Relaxed structures from a DFT study of the etch step (*O)2SiF2 + HF(g) + HF(g) → (*O)SiF3 + *OH + HF(g) (HF breaking the Si-O back bond, with a second HF as the proton's relay; once the site has reacted with 1 HF) on α-cristobalite SiO2(101) with 4.9 F per nm²

They can include metastable forms, forms that only their symmetry keeps from distorting, and reference structures, such as a clean host or a free molecule. Many lattices were held, and may come from another functional. Learned potentials proposed many of the starting structures, and made any amorphous part.

A slab (11 F, 11 H, 56 O and 32 Si atoms), relaxed in r2SCAN+rVV10 with the first 40 atoms held:
110
Lattice="12.8567 0 0 -2.0524 12.6918 0 0 0 25" pbc="T T F"
H 7.08 2.814 6
H 3.353 5.987 6
H -0.375 9.16 6
H 8.755 12.333 6
H 1.73 0.184 6.474
H 10.859 3.357 6.474
H 7.132 6.53 6.474
H 3.405 9.703 6.474
O 5.86 1.102 7.332
O 2.133 4.275 7.332
O 11.262 7.448 7.332
O 7.535 10.621 7.332
Si 6.589 2.542 7.355
Si 2.862 5.715 7.355
Si -0.866 8.888 7.355
Si 8.264 12.061 7.355
Si 2.254 0.295 7.843
O 9.267 0.518 7.774
Si 11.383 3.467 7.843
O 5.539 3.691 7.774
Si 7.656 6.64 7.843
O 1.812 6.864 7.774
Si 3.929 9.813 7.843
O 10.941 10.037 7.774
O 0 2.816 7.898
O 9.129 5.989 7.898
O 5.402 9.162 7.898
O 1.675 12.335 7.898
Si 5.232 0.017 8.345
O 2.383 1.84 8.29
Si 1.505 3.19 8.345
O 11.512 5.013 8.29
Si 10.634 6.363 8.345
O 7.785 8.186 8.29
Si 6.907 9.536 8.345
O 4.058 11.358 8.29
O 7.806 2.577 8.414
O 4.078 5.75 8.414
O 0.351 8.923 8.414
O 9.481 12.096 8.414
Si 9.103 1.719 8.845
Si 5.377 4.891 8.847
Si 1.65 8.065 8.845
Si 10.78 11.239 8.844
O 10.408 2.673 8.868
O 6.682 5.845 8.867
O 2.954 9.023 8.873
O -0.771 12.193 8.867
O 5.268 0.642 9.835
O 1.529 3.815 9.836
O 10.653 6.993 9.834
O 6.935 10.157 9.833
O 8.891 1.124 10.329
O 5.168 4.295 10.331
O 1.449 7.477 10.333
O 10.592 10.645 10.329
Si 4.748 0.403 11.341
O 0.208 2.109 11.316
Si 0.962 3.538 11.322
O 9.352 5.292 11.332
Si 10.095 6.729 11.328
O 5.771 8.291 11.274
Si 6.361 9.804 11.302
O 2.092 11.597 11.428
O 3.581 1.469 11.687
O -0.07 4.708 11.728
O 9.051 7.888 11.738
O 5.171 10.825 11.71
Si 9.517 1.279 11.806
Si 5.778 4.377 11.828
Si 2.075 7.606 11.818
H 4.285 10.449 11.763
Si -1.648 10.803 11.815
O 10.975 0.594 11.873
O 7.262 3.741 11.854
O 3.548 6.948 11.858
O -0.151 10.185 11.857
O 9.666 2.832 12.219
O -1.523 12.356 12.243
Si 12.476 0.986 12.311
Si 8.754 4.157 12.307
O 5.906 5.904 12.331
Si 5.066 7.267 12.301
O 2.239 9.162 12.25
O 7.586 9.968 12.349
Si 1.346 10.503 12.348
O 5.947 0.626 12.379
O 2.175 3.56 12.388
O 11.325 6.77 12.376
O 8.571 0.466 12.841
Si 3.46 2.668 12.77
O 4.793 3.563 12.801
Si -0.232 5.914 12.791
O 1.082 6.846 12.828
Si 8.892 9.114 12.785
O 10.232 10.006 12.811
Si 7.095 0.594 13.496
F 5.069 7.925 13.731
F 12.494 1.559 13.775
F 8.766 4.711 13.775
F 1.33 11.021 13.831
H 7.691 11.879 13.785
F 3.259 2.056 14.199
F -0.44 5.333 14.23
F 8.661 8.541 14.225
F 6.979 1.942 14.286
F 8.353 11.727 14.432
F 4.834 12.072 14.459
H 9.812 0.305 15.518
F 9.208 1.001 15.663

A slab (11 F, 11 H, 56 O and 32 Si atoms), relaxed in r2SCAN+rVV10 with the first 40 atoms held:
110
Lattice="12.8567 0 0 -2.0524 12.6918 0 0 0 25" pbc="T T F"
H 7.08 2.814 6
H 3.353 5.987 6
H -0.375 9.16 6
H 8.755 12.333 6
H 1.73 0.184 6.474
H 10.859 3.357 6.474
H 7.132 6.53 6.474
H 3.405 9.703 6.474
O 5.86 1.102 7.332
O 2.133 4.275 7.332
O 11.262 7.448 7.332
O 7.535 10.621 7.332
Si 6.589 2.542 7.355
Si 2.862 5.715 7.355
Si -0.866 8.888 7.355
Si 8.264 12.061 7.355
Si 2.254 0.295 7.843
O 9.267 0.518 7.774
Si 11.383 3.467 7.843
O 5.539 3.691 7.774
Si 7.656 6.64 7.843
O 1.812 6.864 7.774
Si 3.929 9.813 7.843
O 10.941 10.037 7.774
O 0 2.816 7.898
O 9.129 5.989 7.898
O 5.402 9.162 7.898
O 1.675 12.335 7.898
Si 5.232 0.017 8.345
O 2.383 1.84 8.29
Si 1.505 3.19 8.345
O 11.512 5.013 8.29
Si 10.634 6.363 8.345
O 7.785 8.186 8.29
Si 6.907 9.536 8.345
O 4.058 11.358 8.29
O 7.806 2.577 8.414
O 4.078 5.75 8.414
O 0.351 8.923 8.414
O 9.481 12.096 8.414
Si 9.102 1.717 8.846
Si 1.65 8.064 8.842
Si 10.779 11.239 8.844
O 10.408 2.674 8.867
Si 5.377 4.889 8.85
O 6.683 5.842 8.868
O 2.954 9.023 8.874
O -0.773 12.195 8.867
O 1.524 3.87 9.806
O 10.654 6.987 9.838
O 6.937 10.159 9.832
O 5.251 0.626 9.852
O 8.889 1.116 10.321
O 5.177 4.292 10.34
O 1.459 7.461 10.328
O 10.6 10.632 10.326
O 5.827 8.201 11.2
Si 4.691 0.377 11.343
Si 1.053 3.61 11.321
Si 10.13 6.716 11.343
Si 6.331 9.751 11.274
O 0.433 2.126 11.394
O 9.439 5.257 11.375
O 1.939 11.61 11.374
O 11.136 0.643 11.657
O 3.572 1.488 11.718
H 4.216 10.224 11.732
O 5.064 10.678 11.653
Si 9.619 1.206 11.757
O 7.326 3.733 11.798
Si 5.837 4.341 11.82
O -0.032 4.715 11.765
O 3.576 6.949 11.846
Si 2.106 7.609 11.801
O 9.072 7.862 11.76
Si -1.658 10.777 11.819
O -0.195 10.078 11.904
O 9.715 2.762 12.214
O 2.269 9.178 12.193
O -1.44 12.326 12.231
Si 12.583 0.978 12.266
O 2.338 3.753 12.287
Si 8.817 4.089 12.299
Si 5.106 7.233 12.266
Si 1.307 10.474 12.322
O 5.891 0.483 12.422
O 5.916 5.858 12.362
O 11.373 6.799 12.374
O 7.528 9.903 12.353
O 8.782 0.284 12.771
Si 3.49 2.731 12.753
O 4.917 3.471 12.821
Si -0.193 5.942 12.805
O 1.124 6.87 12.839
Si 8.859 9.099 12.783
O 10.159 10.055 12.813
H 7.219 12.469 13.441
F 5.13 7.947 13.674
F 12.457 1.476 13.754
F 8.787 4.61 13.783
F 1.346 10.977 13.811
Si 6.331 0.468 13.959
F 3.112 2.22 14.184
F 8.653 8.536 14.234
F -0.406 5.379 14.253
F 7.161 1.735 14.354
F 5.008 11.833 14.418
F 7.657 11.465 14.831
F 5.039 0.493 14.851
H 6.776 11.197 14.974

A slab (11 F, 11 H, 56 O and 32 Si atoms), relaxed in r2SCAN+rVV10 with the first 40 atoms held:
110
Lattice="12.8567 0 0 -2.0524 12.6918 0 0 0 25" pbc="T T F"
H 7.08 2.814 6
H 3.353 5.987 6
H -0.375 9.16 6
H 8.755 12.333 6
H 1.73 0.184 6.474
H 10.859 3.357 6.474
H 7.132 6.53 6.474
H 3.405 9.703 6.474
O 5.86 1.102 7.332
O 2.133 4.275 7.332
O 11.262 7.448 7.332
O 7.535 10.621 7.332
Si 6.589 2.542 7.355
Si 2.862 5.715 7.355
Si -0.866 8.888 7.355
Si 8.264 12.061 7.355
Si 2.254 0.295 7.843
O 9.267 0.518 7.774
Si 11.383 3.467 7.843
O 5.539 3.691 7.774
Si 7.656 6.64 7.843
O 1.812 6.864 7.774
Si 3.929 9.813 7.843
O 10.941 10.037 7.774
O 0 2.816 7.898
O 9.129 5.989 7.898
O 5.402 9.162 7.898
O 1.675 12.335 7.898
Si 5.232 0.017 8.345
O 2.383 1.84 8.29
Si 1.505 3.19 8.345
O 11.512 5.013 8.29
Si 10.634 6.363 8.345
O 7.785 8.186 8.29
Si 6.907 9.536 8.345
O 4.058 11.358 8.29
O 7.806 2.577 8.414
O 4.078 5.75 8.414
O 0.351 8.923 8.414
O 9.481 12.096 8.414
Si 9.107 1.718 8.847
Si 5.378 4.893 8.846
Si 1.65 8.067 8.843
Si 10.78 11.239 8.846
O 10.405 2.681 8.864
O 6.684 5.843 8.867
O 2.956 9.016 8.868
O -0.772 12.192 8.867
O 5.264 0.638 9.838
O 1.529 3.819 9.834
O 10.656 6.98 9.839
O 6.907 10.169 9.833
O 8.926 1.125 10.329
O 5.18 4.306 10.338
O 1.431 7.481 10.33
O 10.582 10.646 10.332
O 5.819 8.234 11.229
Si 4.661 0.388 11.31
O 0.14 2.113 11.255
Si 0.916 3.53 11.298
Si 10.085 6.743 11.326
Si 6.345 9.776 11.293
O 9.288 5.331 11.35
O 1.955 11.605 11.358
O 3.508 1.489 11.611
O -0.118 4.706 11.69
O 9.067 7.925 11.716
O 5.105 10.745 11.671
Si 9.485 1.282 11.838
O 3.531 6.977 11.845
Si 2.049 7.616 11.817
Si -1.687 10.827 11.83
O 7.22 3.747 11.946
Si 5.731 4.378 11.855
O -0.216 10.165 11.924
O 10.939 0.602 11.975
O 9.657 2.858 12.2
O -1.541 12.384 12.226
Si 12.457 1.015 12.313
Si 8.733 4.16 12.296
Si 5.052 7.283 12.276
O 2.171 9.159 12.278
Si 1.301 10.51 12.341
O 5.794 0.609 12.424
O 2.103 3.542 12.396
O 5.849 5.895 12.389
O 11.3 6.759 12.39
O 7.533 9.923 12.383
H 4.769 10.628 12.57
Si 3.396 2.645 12.738
O 8.425 0.548 12.781
O 4.727 3.546 12.791
Si -0.249 5.896 12.771
O 1.072 6.811 12.817
Si 8.867 9.12 12.788
O 10.158 10.078 12.835
Si 6.995 0.519 13.476
F -0.255 1.642 13.746
F 5.059 8.013 13.676
F 8.807 4.698 13.8
F 1.35 11.077 13.808
F 3.215 1.993 14.152
F -0.472 5.29 14.202
F 8.681 8.504 14.22
F 4.793 11.855 14.269
F 6.853 1.709 14.488
F 9.974 1.327 14.905
H 9.705 4.198 15.242
H 10.131 2.133 15.363
F 10.165 3.705 15.889

A slab (11 F, 11 H, 56 O and 32 Si atoms), relaxed in r2SCAN+rVV10 with the first 40 atoms held:
110
Lattice="12.8567 0 0 -2.0524 12.6918 0 0 0 25" pbc="T T F"
H 7.08 2.814 6
H 3.353 5.987 6
H -0.375 9.16 6
H 8.755 12.333 6
H 1.73 0.184 6.474
H 10.859 3.357 6.474
H 7.132 6.53 6.474
H 3.405 9.703 6.474
O 5.86 1.102 7.332
O 2.133 4.275 7.332
O 11.262 7.448 7.332
O 7.535 10.621 7.332
Si 6.589 2.542 7.355
Si 2.862 5.715 7.355
Si -0.866 8.888 7.355
Si 8.264 12.061 7.355
Si 2.254 0.295 7.843
O 9.267 0.518 7.774
Si 11.383 3.467 7.843
O 5.539 3.691 7.774
Si 7.656 6.64 7.843
O 1.812 6.864 7.774
Si 3.929 9.813 7.843
O 10.941 10.037 7.774
O 0 2.816 7.898
O 9.129 5.989 7.898
O 5.402 9.162 7.898
O 1.675 12.335 7.898
Si 5.232 0.017 8.345
O 2.383 1.84 8.29
Si 1.505 3.19 8.345
O 11.512 5.013 8.29
Si 10.634 6.363 8.345
O 7.785 8.186 8.29
Si 6.907 9.536 8.345
O 4.058 11.358 8.29
O 7.806 2.577 8.414
O 4.078 5.75 8.414
O 0.351 8.923 8.414
O 9.481 12.096 8.414
Si 9.105 1.718 8.84
Si 5.377 4.893 8.844
Si 1.649 8.063 8.846
Si 10.774 11.239 8.84
O 10.408 2.675 8.864
O 6.682 5.844 8.867
O 2.952 9.02 8.87
O -0.771 12.188 8.868
O 1.547 3.831 9.83
O 10.684 7.013 9.824
O 6.909 10.166 9.835
O 5.297 0.59 9.867
O 8.918 1.116 10.32
O 5.171 4.29 10.327
O 1.448 7.441 10.32
O 10.52 10.655 10.318
O 0.251 2.064 11.239
Si 0.965 3.51 11.297
O 9.289 5.36 11.263
Si 10.108 6.752 11.306
O 5.797 8.309 11.314
Si 6.369 9.834 11.323
Si 4.778 0.346 11.374
O 2.061 11.578 11.492
O 3.621 1.451 11.679
O -0.108 4.628 11.728
O 9.098 7.93 11.722
O -0.188 10.146 11.708
O 5.189 10.864 11.706
Si 9.559 1.35 11.779
O 7.271 3.738 11.849
Si 5.789 4.386 11.819
Si 2.055 7.562 11.814
Si -1.662 10.795 11.778
O 10.993 0.622 11.895
O 3.553 6.96 11.853
O 9.757 2.928 12.085
Si 8.773 4.192 12.238
O -1.498 12.343 12.217
Si 12.514 0.98 12.272
O 5.908 5.908 12.324
Si 5.068 7.279 12.308
O 2.115 9.097 12.285
Si 1.27 10.456 12.33
O 2.17 3.525 12.381
O 11.323 6.718 12.371
O 7.606 9.968 12.364
O 5.923 0.571 12.491
H 4.676 10.673 12.51
Si 3.478 2.663 12.726
O 4.797 3.568 12.795
Si -0.245 5.844 12.782
O 1.098 6.727 12.805
Si 8.911 9.13 12.786
O 10.239 10.043 12.834
O 8.567 0.723 12.863
Si 7.124 0.77 13.537
F -0.259 1.591 13.722
F 8.816 4.715 13.72
F 5.066 7.894 13.758
F 1.006 10.982 13.795
F 3.563 10.478 13.994
F 3.28 2.031 14.176
F -0.465 5.27 14.224
F 8.702 8.538 14.224
F 6.912 2.139 14.279
H 3.373 11.194 14.57
F 5.115 12.351 14.643
H 3.998 0.61 14.993
F 4.664 0.033 15.305

A slab (11 F, 11 H, 56 O and 32 Si atoms), relaxed in r2SCAN+rVV10 with the first 40 atoms held:
110
Lattice="12.8567 0 0 -2.0524 12.6918 0 0 0 25" pbc="T T F"
H 7.08 2.814 6
H 3.353 5.987 6
H -0.375 9.16 6
H 8.755 12.333 6
H 1.73 0.184 6.474
H 10.859 3.357 6.474
H 7.132 6.53 6.474
H 3.405 9.703 6.474
O 5.86 1.102 7.332
O 2.133 4.275 7.332
O 11.262 7.448 7.332
O 7.535 10.621 7.332
Si 6.589 2.542 7.355
Si 2.862 5.715 7.355
Si -0.866 8.888 7.355
Si 8.264 12.061 7.355
Si 2.254 0.295 7.843
O 9.267 0.518 7.774
Si 11.383 3.467 7.843
O 5.539 3.691 7.774
Si 7.656 6.64 7.843
O 1.812 6.864 7.774
Si 3.929 9.813 7.843
O 10.941 10.037 7.774
O 0 2.816 7.898
O 9.129 5.989 7.898
O 5.402 9.162 7.898
O 1.675 12.335 7.898
Si 5.232 0.017 8.345
O 2.383 1.84 8.29
Si 1.505 3.19 8.345
O 11.512 5.013 8.29
Si 10.634 6.363 8.345
O 7.785 8.186 8.29
Si 6.907 9.536 8.345
O 4.058 11.358 8.29
O 7.806 2.577 8.414
O 4.078 5.75 8.414
O 0.351 8.923 8.414
O 9.481 12.096 8.414
Si 9.104 1.717 8.847
Si 5.379 4.892 8.846
Si 1.65 8.066 8.844
Si 10.778 11.238 8.843
O 10.407 2.674 8.865
O 6.683 5.843 8.867
O 2.955 9.019 8.867
O -0.773 12.193 8.868
O 5.249 0.627 9.849
O 1.53 3.833 9.825
O 10.671 6.995 9.832
O 6.931 10.178 9.826
O 8.905 1.119 10.329
O 5.185 4.299 10.338
O 1.447 7.471 10.329
O 10.572 10.644 10.327
O 5.843 8.253 11.228
O 0.218 2.108 11.288
Si 0.948 3.547 11.299
O 9.33 5.333 11.327
Si 10.114 6.746 11.325
Si 6.379 9.791 11.29
Si 4.724 0.377 11.354
O 2.014 11.603 11.442
O 3.571 1.471 11.71
O -0.103 4.692 11.714
O 9.092 7.92 11.73
O 5.148 10.773 11.652
Si 9.52 1.305 11.81
Si 5.793 4.386 11.835
O 3.567 6.968 11.828
Si 2.08 7.601 11.811
O -0.185 10.152 11.846
Si -1.66 10.808 11.809
O 10.974 0.606 11.904
O 7.272 3.742 11.893
O 9.718 2.875 12.158
O -1.51 12.365 12.215
Si 12.486 0.992 12.293
Si 8.778 4.172 12.294
Si 5.086 7.285 12.265
O 2.196 9.141 12.277
O 5.909 0.612 12.412
O 2.173 3.596 12.356
O 5.903 5.906 12.356
O 11.338 6.768 12.382
O 7.574 9.937 12.373
Si 1.31 10.481 12.355
H 4.818 10.678 12.556
Si 3.451 2.704 12.735
O 4.8 3.566 12.807
Si -0.225 5.898 12.783
O 1.114 6.79 12.814
Si 8.898 9.122 12.793
O 10.202 10.065 12.835
O 8.533 0.614 12.863
Si 7.071 0.49 13.504
F 5.084 7.992 13.675
F 12.551 1.575 13.755
F 8.811 4.696 13.776
F 1.254 10.983 13.84
F 3.19 2.167 14.208
F -0.429 5.306 14.221
F 8.697 8.533 14.233
F 4.963 11.767 14.196
F 6.917 1.641 14.559
F 4.852 0.027 15.403
H 3.699 2.398 15.868
H 4.732 0.737 16.005
F 4.183 2.193 16.64

A slab (11 F, 11 H, 56 O and 32 Si atoms), relaxed in r2SCAN+rVV10 with the first 40 atoms held:
110
Lattice="12.8567 0 0 -2.0524 12.6918 0 0 0 25" pbc="T T F"
H 7.08 2.814 6
H 3.353 5.987 6
H -0.375 9.16 6
H 8.755 12.333 6
H 1.73 0.184 6.474
H 10.859 3.357 6.474
H 7.132 6.53 6.474
H 3.405 9.703 6.474
O 5.86 1.102 7.332
O 2.133 4.275 7.332
O 11.262 7.448 7.332
O 7.535 10.621 7.332
Si 6.589 2.542 7.355
Si 2.862 5.715 7.355
Si -0.866 8.888 7.355
Si 8.264 12.061 7.355
Si 2.254 0.295 7.843
O 9.267 0.518 7.774
Si 11.383 3.467 7.843
O 5.539 3.691 7.774
Si 7.656 6.64 7.843
O 1.812 6.864 7.774
Si 3.929 9.813 7.843
O 10.941 10.037 7.774
O 0 2.816 7.898
O 9.129 5.989 7.898
O 5.402 9.162 7.898
O 1.675 12.335 7.898
Si 5.232 0.017 8.345
O 2.383 1.84 8.29
Si 1.505 3.19 8.345
O 11.512 5.013 8.29
Si 10.634 6.363 8.345
O 7.785 8.186 8.29
Si 6.907 9.536 8.345
O 4.058 11.358 8.29
O 7.806 2.577 8.414
O 4.078 5.75 8.414
O 0.351 8.923 8.414
O 9.481 12.096 8.414
Si 9.103 1.717 8.847
Si 5.378 4.892 8.846
Si 1.65 8.066 8.844
Si 10.78 11.24 8.845
O 10.407 2.672 8.866
O 6.681 5.846 8.868
O 2.954 9.025 8.874
O -0.77 12.192 8.866
O 5.269 0.645 9.836
O 1.53 3.813 9.836
O 10.649 6.991 9.835
O 6.932 10.153 9.835
O 8.884 1.122 10.328
O 5.176 4.292 10.331
O 1.453 7.473 10.33
O 10.593 10.649 10.329
Si 4.708 0.414 11.326
O 0.213 2.098 11.313
Si 0.949 3.534 11.318
O 9.314 5.298 11.314
Si 10.073 6.727 11.322
O 5.736 8.31 11.275
Si 6.361 9.813 11.309
O 2.068 11.602 11.405
H 4.28 10.504 11.621
O 3.551 1.491 11.66
O -0.087 4.707 11.71
O 9.025 7.881 11.728
O 5.177 10.845 11.725
Si 9.515 1.283 11.807
Si 5.771 4.382 11.833
Si 2.062 7.607 11.822
Si -1.658 10.802 11.822
O 10.971 0.607 11.855
O 7.247 3.729 11.896
O 3.533 6.946 11.885
O -0.158 10.187 11.866
O 9.678 2.846 12.196
O 2.231 9.165 12.243
Si 12.464 0.985 12.32
Si 8.752 4.156 12.3
O 5.9 5.914 12.323
Si 5.055 7.277 12.307
Si 1.34 10.507 12.341
O -1.537 12.351 12.259
O 5.88 0.632 12.402
O 2.157 3.577 12.393
O 11.294 6.752 12.38
O 7.575 9.955 12.361
O 8.528 0.543 12.844
Si 3.439 2.679 12.759
O 4.776 3.569 12.8
Si -0.252 5.907 12.78
O 1.054 6.853 12.821
Si 8.885 9.107 12.782
O 10.242 9.966 12.798
Si 7.061 0.554 13.465
F 5.075 7.926 13.743
F 12.5 1.595 13.766
F 8.785 4.702 13.773
F 1.356 11.039 13.821
F 3.25 2.043 14.18
F -0.446 5.311 14.216
F 8.666 8.531 14.223
F 6.922 1.771 14.447
F 4.832 11.949 14.369
F 8.851 11.879 14.466
H 8.135 11.443 14.895
H 6.033 10.984 15.095
F 6.823 10.637 15.46

A slab (10 F, 10 H, 56 O and 32 Si atoms), relaxed in r2SCAN+rVV10 with the first 40 atoms held:
108
Lattice="12.8567 0 0 -2.0524 12.6918 0 0 0 25" pbc="T T F"
H 7.08 2.814 6
H 3.353 5.987 6
H -0.375 9.16 6
H 8.755 12.333 6
H 1.73 0.184 6.474
H 10.859 3.357 6.474
H 7.132 6.53 6.474
H 3.405 9.703 6.474
O 5.86 1.102 7.332
O 2.133 4.275 7.332
O 11.262 7.448 7.332
O 7.535 10.621 7.332
Si 6.589 2.542 7.355
Si 2.862 5.715 7.355
Si -0.866 8.888 7.355
Si 8.264 12.061 7.355
Si 2.254 0.295 7.843
O 9.267 0.518 7.774
Si 11.383 3.467 7.843
O 5.539 3.691 7.774
Si 7.656 6.64 7.843
O 1.812 6.864 7.774
Si 3.929 9.813 7.843
O 10.941 10.037 7.774
O 0 2.816 7.898
O 9.129 5.989 7.898
O 5.402 9.162 7.898
O 1.675 12.335 7.898
Si 5.232 0.017 8.345
O 2.383 1.84 8.29
Si 1.505 3.19 8.345
O 11.512 5.013 8.29
Si 10.634 6.363 8.345
O 7.785 8.186 8.29
Si 6.907 9.536 8.345
O 4.058 11.358 8.29
O 7.806 2.577 8.414
O 4.078 5.75 8.414
O 0.351 8.923 8.414
O 9.481 12.096 8.414
Si 9.098 1.715 8.847
Si 5.377 4.893 8.846
Si 1.65 8.065 8.845
Si 10.78 11.238 8.846
O 10.407 2.665 8.872
O 6.681 5.848 8.866
O 2.955 9.02 8.865
O -0.775 12.195 8.864
O 5.278 0.621 9.845
O 1.541 3.862 9.813
O 10.657 7.027 9.82
O 6.99 10.149 9.829
O 8.863 1.1 10.338
O 5.181 4.302 10.332
O 1.452 7.474 10.331
O 10.579 10.656 10.336
H 5.467 11.95 10.896
Si 4.631 0.435 11.327
Si 0.995 3.654 11.316
O 9.266 5.435 11.328
Si 10.067 6.836 11.31
Si 6.331 9.971 11.292
O 1.762 11.723 11.298
O 0.28 2.208 11.354
O 5.554 8.563 11.39
O 5.273 11.193 11.468
O 3.622 1.67 11.615
O -0.061 4.819 11.683
O 9.059 8.043 11.68
O 11.037 0.697 11.764
Si 9.575 1.372 11.774
Si 5.781 4.498 11.823
Si 2.036 7.691 11.825
Si -1.691 10.852 11.832
O 7.252 3.84 11.919
O 3.494 7.01 11.95
O -0.251 10.138 11.957
O 9.71 2.953 12.059
O 5.919 6.069 12.186
O 2.192 9.26 12.17
O -1.488 12.417 12.187
Si 12.523 1.052 12.279
Si 8.765 4.241 12.278
Si 5.008 7.386 12.344
Si 1.265 10.57 12.304
O 2.208 3.731 12.373
O 11.274 6.837 12.38
O 7.506 10.045 12.399
O 5.736 0.501 12.495
H 4.284 12.436 12.572
Si 3.486 2.817 12.748
O 4.795 3.747 12.847
Si -0.263 6 12.771
O 1.018 6.97 12.844
Si 8.837 9.21 12.78
O 8.694 0.668 12.924
O 10.119 10.178 12.852
F 12.466 1.558 13.768
F 8.877 4.7 13.778
F 5.082 7.884 13.833
F 1.35 11.104 13.781
F 3.243 2.162 14.152
F -0.475 5.368 14.191
F 8.628 8.564 14.193
F 5.567 11.582 14.441
Si 6.689 12.672 14.37
F 8.084 12.002 14.622
F 8.488 1.043 15.485

A slab (10 F, 10 H, 56 O and 32 Si atoms), relaxed in r2SCAN+rVV10 with the first 40 atoms held:
108
Lattice="12.8567 0 0 -2.0524 12.6918 0 0 0 25" pbc="T T F"
H 7.08 2.814 6
H 3.353 5.987 6
H -0.375 9.16 6
H 8.755 12.333 6
H 1.73 0.184 6.474
H 10.859 3.357 6.474
H 7.132 6.53 6.474
H 3.405 9.703 6.474
O 5.86 1.102 7.332
O 2.133 4.275 7.332
O 11.262 7.448 7.332
O 7.535 10.621 7.332
Si 6.589 2.542 7.355
Si 2.862 5.715 7.355
Si -0.866 8.888 7.355
Si 8.264 12.061 7.355
Si 2.254 0.294 7.843
O 9.266 0.518 7.774
Si 11.383 3.467 7.843
O 5.539 3.691 7.774
Si 7.656 6.64 7.843
O 1.812 6.864 7.774
Si 3.929 9.813 7.843
O 10.942 10.037 7.774
O 0 2.816 7.898
O 9.129 5.989 7.898
O 5.402 9.162 7.898
O 1.675 12.335 7.898
Si 5.232 0.017 8.345
O 2.383 1.84 8.29
Si 1.505 3.19 8.345
O 11.512 5.013 8.29
Si 10.634 6.363 8.345
O 7.785 8.186 8.29
Si 6.907 9.536 8.345
O 4.058 11.358 8.29
O 7.806 2.577 8.414
O 4.078 5.75 8.414
O 0.351 8.923 8.414
O 9.48 12.096 8.414
Si 9.1 1.716 8.845
Si 5.377 4.893 8.845
Si 1.65 8.064 8.844
Si 10.78 11.238 8.847
O 10.407 2.67 8.871
O 6.683 5.843 8.868
O 2.953 9.019 8.866
O -0.776 12.197 8.866
O 5.267 0.639 9.841
O 1.543 3.851 9.82
O 10.652 7.001 9.832
O 6.954 10.167 9.828
O 8.879 1.116 10.332
O 5.172 4.294 10.33
O 1.447 7.46 10.325
O 10.6 10.643 10.336
O 1.759 11.646 11.227
Si 4.595 0.37 11.281
O 0.299 2.16 11.342
Si 1.002 3.611 11.318
Si 10.094 6.779 11.33
O 5.732 8.339 11.252
Si 6.313 9.854 11.282
O 9.341 5.348 11.363
O 3.539 1.555 11.614
O 5.066 10.803 11.619
O -0.061 4.757 11.714
O 9.068 7.961 11.72
O 11.051 0.651 11.761
Si 9.577 1.301 11.771
Si 5.792 4.408 11.82
Si 2.064 7.641 11.81
Si -1.689 10.819 11.84
H 5.121 11.746 11.818
O 7.275 3.773 11.862
O 3.534 6.982 11.887
O -0.249 10.104 11.997
O 9.697 2.86 12.176
O 2.192 9.204 12.189
O -1.477 12.38 12.212
Si 12.532 1.016 12.276
Si 8.77 4.174 12.301
O 5.9 5.943 12.297
Si 5.058 7.313 12.291
Si 1.281 10.52 12.276
O 5.784 0.394 12.392
O 2.222 3.679 12.376
O 11.321 6.813 12.38
O 7.505 9.982 12.375
Si 3.472 2.725 12.73
O 4.832 3.576 12.81
Si -0.232 5.958 12.784
O 1.077 6.89 12.838
Si 8.832 9.161 12.783
O 10.112 10.135 12.843
O 8.69 0.488 12.854
H 5.601 0.024 13.265
F 5.107 7.939 13.735
F 1.446 11.144 13.719
F 12.47 1.538 13.761
F 8.793 4.663 13.795
F 3.247 2.069 14.141
F -0.449 5.352 14.215
F 8.627 8.55 14.213
Si 8.658 0.016 14.382
F 5.311 11.848 14.597
F 7.869 11.86 14.746
F 8.591 1.252 15.339
